Relaxed surfaces of Ca2As2O7 (C2/c)

Miller indices refer to the conventional cell with roughly a = 7.0 Å, b = 9.3 Å, c = 9.8 Å, beta = 101.3°. A slab's termination, or an adsorbate's site, needn't be the most stable one. Unless it was free, the lattice is the bulk crystal's, which may come from another functional.

A (10-1) slab (16 As, 16 Ca and 56 O atoms), relaxed in r2SCAN:
88
Lattice="9.31 0 0 0 10.893 0 0 0 29.16" pbc="T T F"
O 0.23 3.428 7.719
O 4.425 8.875 7.719
O 3.498 0.701 7.961
O 1.157 6.147 7.961
Ca 1.696 1.857 8.483
Ca 2.959 7.303 8.483
As 0.869 4.66 8.63
As 3.786 10.106 8.63
O 2.296 4 9.285
O 2.359 9.446 9.285
O 9.007 4.88 9.956
O 4.958 10.326 9.956
O 1.398 1.685 10.716
O 3.257 7.131 10.716
O 4.686 4.816 11.12
O 9.279 10.262 11.12
O 7.998 1.833 11.2
O 5.967 7.28 11.2
O 4.654 1.851 11.325
O 0.001 7.298 11.325
Ca 6.503 3.416 11.388
Ca 7.462 8.862 11.388
As 4.718 0.187 11.535
As 0.07 0.999 11.482
Ca 2.85 3.397 11.467
As 9.247 5.634 11.535
As 4.585 6.446 11.482
Ca 1.805 8.843 11.467
O 1.344 5.015 12.209
O 3.311 10.462 12.209
O 7.869 5.083 12.303
O 6.096 10.53 12.303
O 0.522 1.006 13.188
O 4.133 6.452 13.188
O 6.081 3.333 13.603
O 7.884 8.779 13.603
O 3.306 3.384 13.86
O 1.349 8.831 13.86
As 4.749 2.751 14.425
As 9.216 8.198 14.425
Ca 1.804 5.047 14.549
Ca 2.851 10.494 14.549
O 4.695 1.094 14.583
O 0.04 3.41 14.577
Ca 7.506 4.904 14.611
O 9.27 6.541 14.583
O 4.615 8.856 14.577
Ca 6.459 10.35 14.611
As 0.094 1.753 14.735
As 4.561 7.2 14.735
O 7.961 1.12 15.3
O 6.004 6.567 15.3
O 1.426 1.172 15.557
O 3.229 6.618 15.557
O 5.177 3.499 15.972
O 8.788 8.945 15.972
O 1.441 4.868 16.857
O 3.214 10.314 16.857
O 7.966 4.935 16.951
O 5.999 10.382 16.951
As 0.063 4.317 17.625
As 4.592 9.764 17.625
Ca 7.505 1.108 17.693
As 4.725 3.505 17.678
Ca 6.46 6.554 17.693
As 9.24 8.952 17.678
Ca 1.848 1.089 17.772
O -0.001 2.653 17.835
Ca 2.807 6.535 17.772
O 4.656 8.1 17.835
O 3.343 2.671 17.96
O 4.624 5.135 18.04
O 1.312 8.118 17.96
O 0.031 10.581 18.04
O 6.053 2.82 18.444
O 7.912 8.266 18.444
O 0.303 5.071 19.204
O 4.352 10.518 19.204
O 6.951 0.505 19.875
O 7.014 5.951 19.875
As 8.441 5.291 20.53
As 5.524 10.738 20.53
Ca 6.351 2.648 20.677
Ca 7.614 8.094 20.677
O 8.153 3.804 21.199
O 5.812 9.25 21.199
O 4.885 1.076 21.442
O 9.08 6.523 21.442

A (110) slab (8 As, 8 Ca and 28 O atoms), relaxed in r2SCAN with the first 18 atoms held:
44
Lattice="5.8381 0 0 -1.1584 9.7319 0 0 0 25.0247" pbc="T T F"
O 1.49 5.855 10.253
As 0.203 6.673 10.931
As 0.648 1.791 11.031
Ca 2.999 4.523 11.443
Ca 2.394 9.534 11.431
O 4.988 5.66 11.745
O 1.179 3.144 11.848
O 0.63 8.013 11.825
O 5.616 0.716 11.966
O 3.316 8.132 13.059
O 2.464 0.835 13.2
O 1.916 5.705 13.177
O 3.945 3.188 13.28
Ca 0.095 4.325 13.582
Ca -0.458 9.046 13.594
As 2.446 7.057 13.994
As 2.892 2.175 14.094
O 1.604 2.993 14.771
O 3.931 2.114 7.534
O 3.329 7.047 7.469
O -0.526 9.072 7.649
O 0.287 3.851 7.928
Ca 2.53 0.46 8.109
Ca 1.955 5.357 8.122
As 4.176 8.128 8.406
As 4.736 3.174 8.526
O 3.611 4.255 9.174
O 3.022 9.017 9.273
O -0.681 7.128 9.488
O 5.15 2.243 9.983
O 1.915 1.104 10.172
O 1.179 7.745 14.853
O 3.782 6.605 15.042
O 3.775 1.72 15.537
O -1.086 9.563 15.752
O -0.517 4.593 15.851
As 4.197 5.674 16.498
As 4.756 0.72 16.618
Ca 1.139 3.491 16.903
Ca 0.564 8.388 16.916
O 2.808 4.997 17.097
O 2.462 9.508 17.375
O 5.002 6.735 17.491
O 5.604 1.801 17.556

A (011) slab (16 As, 16 Ca and 56 O atoms), relaxed in r2SCAN:
88
Lattice="7.0469 0 0 -1.9195 13.3808 0 0 0 28.0046" pbc="T T F"
O 1.125 9.143 7.62
O 5.205 3.154 7.938
O 5.671 0.174 8.38
O 4.368 7.274 8.425
O 1.811 0.671 8.508
Ca 3.456 5.201 8.625
O 1.323 6.334 8.595
As 1.093 8.001 8.821
As 5.413 1.764 8.871
O 4.689 10.064 8.901
O 2.056 3.43 9.041
Ca 2.377 10.733 9.063
Ca -1.418 12.347 9.141
Ca -0.065 4.446 9.344
As 4.91 8.467 9.444
As 2.283 1.842 9.574
O -0.422 8.075 9.715
O 4.006 1.664 9.914
O 6.642 2.207 9.928
O 2.151 8.65 9.957
O 0.538 11.614 10.199
O 4.781 4.968 10.46
O 4.546 8.327 11.075
O 1.88 1.544 11.18
O 3.046 11.068 11.349
O 0.53 4.372 11.54
O -1.497 11.905 11.676
As 0.229 11.426 11.84
As 4.652 4.675 12.104
O 5.556 0.296 12.23
Ca -0.046 2.121 12.176
Ca 2.59 8.833 12.151
O 1.278 6.932 12.333
O 0.382 9.858 12.373
As 3.914 12.044 12.387
O 4.985 3.1 12.534
Ca -0.889 7.941 12.626
O 2.983 4.708 12.654
As 1.33 5.304 12.666
Ca 3.499 1.343 12.772
O 0.916 12.476 12.94
O 5.452 5.779 13.051
O 4.198 8.487 13.777
O 1.326 1.849 14.037
O 3.801 11.532 13.968
O 0.93 4.894 14.228
O -0.325 7.602 14.953
O 4.212 0.905 15.065
Ca 1.628 12.038 15.233
As 3.798 8.077 15.339
Ca 6.017 5.44 15.378
O 2.144 8.673 15.351
O 0.143 10.281 15.47
As 1.213 1.336 15.618
O 4.746 3.523 15.631
O 3.849 6.449 15.671
Ca 5.174 11.259 15.829
O -0.429 13.084 15.775
Ca 2.537 4.547 15.854
As 0.476 8.705 15.9
As 4.898 1.955 16.164
O 6.625 1.476 16.329
O 4.597 9.009 16.465
O 2.081 2.313 16.656
O 3.247 11.836 16.825
O 0.581 5.054 16.93
O 0.346 8.413 17.545
O 4.589 1.767 17.806
O 2.976 4.731 18.047
O -1.514 11.173 18.077
O 1.121 11.717 18.091
O 5.55 5.306 18.289
As 2.844 11.538 18.431
As 0.218 4.914 18.561
Ca 5.193 8.935 18.661
Ca 6.546 1.034 18.864
Ca 2.75 2.647 18.942
O 3.072 9.951 18.964
O 0.438 3.316 19.104
As -0.286 11.617 19.134
As 4.034 5.379 19.184
O 3.804 7.047 19.409
Ca 1.672 8.18 19.38
O 3.316 12.709 19.496
O 0.759 6.107 19.58
O -0.544 13.207 19.625
O -0.078 10.227 20.067
O 4.002 4.237 20.384

A (111) slab (12 As, 12 Ca and 42 O atoms), relaxed in r2SCAN:
66
Lattice="5.8381 0 0 0.4268 11.9783 0 0 0 30.651" pbc="T T F"
O 5.307 6.781 7.905
O 2.117 7.11 8.872
As 0.582 6.564 9.097
Ca 3.922 8.22 9.302
O 3.575 3.958 9.473
O 0.848 4.815 9.567
O 4.859 10.248 9.74
Ca 5.298 2.681 10.115
As 2.283 4.234 10.464
O 5.634 7.187 10.462
O 0.107 0.421 10.638
O 1.533 2.784 10.91
As 5.544 10.981 11.049
Ca 2.191 0.794 11.73
O 3.071 8.286 11.68
O 1.056 10.074 11.736
O 2.636 5.216 11.773
O 4.066 2.397 12.025
O 4.4 11.318 12.241
Ca 4.574 6.575 12.286
As 1.794 8.729 12.658
O 5.51 4.47 13.135
O 0.751 7.494 13.111
As 4.446 3.209 13.433
O 1.828 0.748 13.917
Ca 1.654 5.41 13.944
O 2.262 9.529 14.06
O 3.486 6.784 14.292
O 3.158 3.668 14.387
O 5.133 1.979 14.48
Ca 3.967 11.042 14.526
As 0.628 0.982 15.055
O 4.89 9.038 15.262
O 6.054 11.565 15.389
As 4.052 7.642 15.596
Ca 1.14 9.561 16.125
O 5.385 6.646 16.171
O 1.522 4.957 16.264
O 1.193 1.841 16.359
O 2.845 11.074 16.591
Ca 3.025 3.215 16.707
O 2.851 7.877 16.734
As 0.234 5.415 17.218
O 3.929 1.131 17.54
O 5.007 4.154 17.516
As 3.313 11.874 17.993
Ca 0.105 2.05 18.365
O 0.707 9.285 18.41
O 0.613 6.227 18.626
O 2.044 3.409 18.878
Ca 2.488 7.831 18.921
O 4.05 10.529 18.915
O 1.609 0.339 18.971
As 5.401 9.622 19.602
O 3.147 5.841 19.741
O 4.573 8.204 20.013
O 4.883 1.437 20.189
As 2.396 4.391 20.187
Ca 5.219 5.944 20.536
O 6.086 10.355 20.911
O 3.832 3.81 21.084
O 1.104 4.667 21.178
Ca 0.758 0.405 21.349
As 4.097 2.061 21.554
O 2.563 1.514 21.779
O 5.211 1.844 22.746
